Relaxed point defects in Zr4O (R-3)

Each is one defect in a periodic cell, named by the atoms that it adds and removes. Nearby atoms may have rearranged, and its site needn't be the most stable one. Unless it was free, the lattice is the bulk crystal's, which may come from another functional.

One interstitial He atom (HeO12Zr48), relaxed in r2SCAN with the lattice free:
61
Lattice="-5.6632 -9.808 0.0001 -5.6631 9.808 0.0002 0.0001 -26.1547 -10.3911" pbc="T T T"
Zr -6.619 -31.009 -9.136
Zr -3.801 -29.468 -9.138
Zr -6.552 -27.804 -9.144
Zr -9.469 -26.103 -9.138
Zr -3.787 -26.092 -9.144
Zr -6.652 -24.552 -9.144
Zr -0.977 -24.547 -9.137
Zr -9.394 -22.892 -9.137
Zr -3.72 -22.877 -9.138
Zr -6.619 -21.206 -9.133
Zr -3.805 -19.64 -9.133
Zr -6.567 -17.987 -9.133
O -5.663 -29.437 -7.831
O -8.512 -24.506 -7.831
O -2.816 -24.505 -7.831
O -5.664 -19.611 -7.826
He -5.665 -26.149 -6.551
Zr -4.648 -24.403 -6.506
Zr -4.726 -21.217 -6.499
Zr -7.524 -19.62 -6.499
Zr -10.322 -18.094 -6.505
Zr -4.742 -17.995 -6.499
Zr -7.568 -16.32 -6.501
Zr -2.021 -16.335 -6.505
Zr -4.716 -14.696 -6.499
Zr -7.544 -13.081 -6.499
Zr -1.898 -13.097 -6.501
Zr -4.732 -11.439 -6.499
Zr -7.525 -9.798 -6.501
Zr -6.607 -17.954 -3.945
Zr -3.808 -16.349 -3.936
Zr -6.591 -14.724 -3.944
Zr -9.43 -13.041 -3.936
Zr -3.769 -13.049 -3.944
Zr -6.631 -11.442 -3.944
Zr -0.963 -11.448 -3.945
Zr -9.42 -9.813 -3.945
Zr -3.753 -9.826 -3.936
Zr -6.599 -8.161 -3.904
Zr -3.787 -6.53 -3.904
Zr -6.605 -4.909 -3.904
O -5.664 -16.342 -2.621
O -8.496 -11.436 -2.621
O -2.832 -11.437 -2.621
O -5.664 -6.533 -2.617
Zr -4.691 -11.4 -1.312
Zr -7.535 -9.855 -1.313
Zr -4.768 -8.16 -1.306
Zr -7.521 -6.496 -1.305
Zr -1.852 -6.493 -1.314
Zr -10.365 -4.942 -1.311
Zr -4.703 -4.944 -1.306
Zr -7.605 -3.252 -1.313
Zr -1.935 -3.258 -1.312
Zr -4.689 -1.592 -1.312
Zr -7.534 -0.04 -1.312
Zr -4.768 1.648 -1.312
O -5.67 -9.805 -0.028
O -8.493 -4.892 -0.028
O -2.827 -4.904 -0.028
O -5.664 0.005 -0.029
